Relaxed surfaces of Sb4Se2Te (R-3m)

Miller indices refer to the conventional cell with roughly a = 4.2 Å, c = 41.5 Å. A slab's termination, or an adsorbate's site, needn't be the most stable one. Unless it was free, the lattice is the bulk crystal's, which may come from another functional.

A (0001) slab (4 Sb, 2 Se and 1 Te atoms), relaxed in r2SCAN+D4 with the first 3 atoms held:
7
Lattice="4.1848 0 0 -2.0924 3.6241 0 0 0 25.4175" pbc="T T F"
Te 2.092 1.208 10.631
Sb 0 0 12.649
Se 0 2.416 14.122
Se 0 0 7.137
Sb 0 2.416 8.579
Sb 2.092 1.208 16.666
Sb 0 0 18.238

A (1 0 -1 10) slab (32 Sb, 16 Se and 8 Te atoms), relaxed in r2SCAN+D4 with the first 18 atoms held:
56
Lattice="4.1848 0 0 0 36.5737 0 0 0 25.163" pbc="T T F"
Sb 0 13.721 11.158
Sb 0 32.008 11.158
Sb 2.092 11.748 11.285
Sb 2.092 30.035 11.285
Se 0 9.005 12.089
Se 0 27.292 12.089
Sb 2.092 7.101 12.155
Sb 2.092 25.388 12.155
Te 0 4.788 12.582
Te 0 23.075 12.582
Sb 2.092 2.475 13.008
Sb 2.092 20.762 13.008
Se 0 0.572 13.074
Se 0 18.858 13.074
Sb 2.092 16.115 13.878
Sb 2.092 34.402 13.878
Sb 0 14.142 14.005
Sb 0 32.429 14.005
Te 0 36.232 7.229
Se 0 14.526 7.517
Sb 2.092 16.166 7.792
Sb 2.092 33.982 7.812
Se 0 32.144 8.451
Sb 2.092 10.842 8.624
Sb 2.092 29.152 8.643
Se 2.092 6.325 9.237
Sb 0 8.962 9.244
Sb 0 27.267 9.34
Sb 0 4.616 9.422
Se 2.092 24.642 9.359
Sb 0 22.825 9.569
Sb 0 0.032 9.977
Te 2.092 2.244 9.991
Sb 0 18.2 9.989
Te 2.092 20.515 10.06
Se 2.092 34.65 10.333
Se 2.092 16.357 10.407
Se 2.092 11.506 14.756
Se 2.092 29.787 14.83
Te 2.092 7.349 15.103
Sb 0 9.663 15.174
Te 2.092 25.619 15.172
Sb 0 27.831 15.186
Sb 0 5.038 15.594
Sb 0 23.248 15.741
Sb 0 0.597 15.823
Se 2.092 3.222 15.804
Sb 0 18.901 15.919
Se 2.092 21.539 15.926
Sb 2.092 17.021 16.539
Sb 2.092 35.285 16.52
Se 0 32.293 16.712
Sb 2.092 11.697 17.371
Sb 2.092 30.455 17.351
Se 0 13.338 17.646
Te 0 28.205 17.934

A (10-14) slab (32 Sb, 16 Se and 8 Te atoms), relaxed in r2SCAN+D4 with the first 22 atoms held:
56
Lattice="8.3696 0 0 0 14.5541 0 0 0 27.9542" pbc="T T F"
Sb 2.092 2.305 11.497
Sb 6.277 2.305 11.497
Se 0 4.095 12.148
Se 4.185 4.095 12.148
Sb 2.092 6.94 12.427
Sb 6.277 6.94 12.427
Sb 0 8.817 13.047
Sb 4.185 8.817 13.047
Se 2.092 11.662 13.327
Se 6.277 11.662 13.327
Sb 0 13.453 13.977
Sb 4.185 13.453 13.977
Te 2.092 1.203 14.447
Te 6.277 1.203 14.447
Sb 0 3.508 14.916
Sb 4.185 3.508 14.916
Se 2.092 5.298 15.567
Se 6.277 5.298 15.567
Sb 0 8.143 15.846
Sb 4.185 8.143 15.846
Sb 2.092 10.021 16.466
Sb 6.277 10.021 16.466
Sb 0 11.145 7.439
Te 2.093 13.009 7.542
Te 6.277 13.009 7.542
Sb 0 0.628 8.093
Sb 4.185 1.028 8.189
Se 2.108 2.565 8.618
Se 6.262 2.565 8.618
Sb 4.185 5.22 9.355
Sb 0 5.288 9.364
Sb 2.11 7.173 9.599
Sb 6.259 7.173 9.599
Se 0 10.344 9.972
Se 4.185 10.425 10.023
Sb 2.206 12.103 10.554
Sb 6.164 12.103 10.554
Te 0 14.54 11.041
Te 4.185 14.489 11.076
Se 4.185 12.738 17.395
Se 0 12.776 17.584
Sb 2.066 0.188 17.696
Sb 6.304 0.188 17.696
Te 0 2.446 17.763
Te 4.185 2.446 17.928
Sb 2.083 5.005 18.273
Sb 6.286 5.005 18.273
Se 0 6.618 18.793
Se 4.185 6.585 18.851
Sb 2.112 9.566 19.268
Sb 6.258 9.566 19.268
Sb 4.185 11.528 19.73
Sb 0 11.447 19.861
Se 2.121 0.036 20.304
Se 6.249 0.036 20.304
Sb 4.185 1.517 20.739

A (10-14) slab (32 Sb, 16 Se and 8 Te atoms), relaxed in r2SCAN+D4 with the first 22 atoms held:
56
Lattice="8.3696 0 0 0 14.5541 0 0 0 27.9542" pbc="T T F"
Sb 2.092 2.305 11.497
Sb 6.277 2.305 11.497
Se 0 4.095 12.148
Se 4.185 4.095 12.148
Sb 2.092 6.94 12.427
Sb 6.277 6.94 12.427
Sb 0 8.817 13.047
Sb 4.185 8.817 13.047
Se 2.092 11.662 13.327
Se 6.277 11.662 13.327
Sb 0 13.453 13.977
Sb 4.185 13.453 13.977
Te 2.092 1.203 14.447
Te 6.277 1.203 14.447
Sb 0 3.508 14.916
Sb 4.185 3.508 14.916
Se 2.092 5.298 15.567
Se 6.277 5.298 15.567
Sb 0 8.143 15.846
Sb 4.185 8.143 15.846
Sb 2.092 10.021 16.466
Sb 6.277 10.021 16.466
Sb 0 11.139 7.434
Te 2.092 13.005 7.541
Te 6.278 13.005 7.541
Sb 0 0.616 8.105
Sb 4.185 1.033 8.196
Se 2.113 2.57 8.635
Se 6.257 2.57 8.635
Sb 4.185 5.25 9.346
Sb 0 5.332 9.292
Sb 2.111 7.201 9.599
Sb 6.259 7.201 9.599
Se 0 10.341 9.969
Se 4.185 10.42 10.027
Sb 2.205 12.101 10.556
Sb 6.164 12.101 10.556
Te 0 14.537 11.04
Te 4.185 14.48 11.075
Se 4.185 12.741 17.381
Se 0 12.775 17.568
Sb 2.061 0.191 17.693
Sb 6.308 0.191 17.693
Te 0 2.443 17.791
Te 4.185 2.443 17.931
Sb 2.08 5.004 18.273
Sb 6.289 5.004 18.273
Se 0 6.619 18.798
Se 4.185 6.586 18.84
Sb 2.112 9.571 19.267
Sb 6.258 9.571 19.267
Sb 4.185 11.537 19.721
Sb 0 11.454 19.853
Se 2.123 0.016 20.303
Se 6.247 0.016 20.303
Sb 4.185 1.5 20.733

A (10-11) slab (16 Sb, 8 Se and 4 Te atoms), relaxed in r2SCAN+D4 with the first 14 atoms held:
28
Lattice="4.1848 0 0 -2.0924 13.7816 0 0 0 29.3122" pbc="T T F"
Se 0 3.689 11.342
Sb 2.092 11.983 11.825
Sb 2.092 6.376 12.318
Te 2.092 0.318 12.851
Sb 0 8.041 13.384
Sb 0 2.434 13.877
Se 2.092 10.728 14.36
Se 2.092 4.007 14.952
Sb 0 12.301 15.435
Sb 0 6.694 15.928
Te 0 0.635 16.461
Sb 2.092 8.359 16.994
Sb 2.092 2.752 17.488
Se 0 11.045 17.971
Se 2.092 9.937 7.402
Sb 0 11.329 8.285
Sb 0 5.116 9
Te 0 0 9.264
Sb 2.092 7.01 9.553
Sb 2.092 1.903 10.228
Se 0 10.336 10.796
Se 0 4.399 18.516
Sb 2.092 12.831 19.084
Sb 2.092 7.725 19.759
Te 2.092 0.953 20.048
Sb 0 9.618 20.313
Sb 0 3.406 21.027
Se 2.092 4.798 21.91
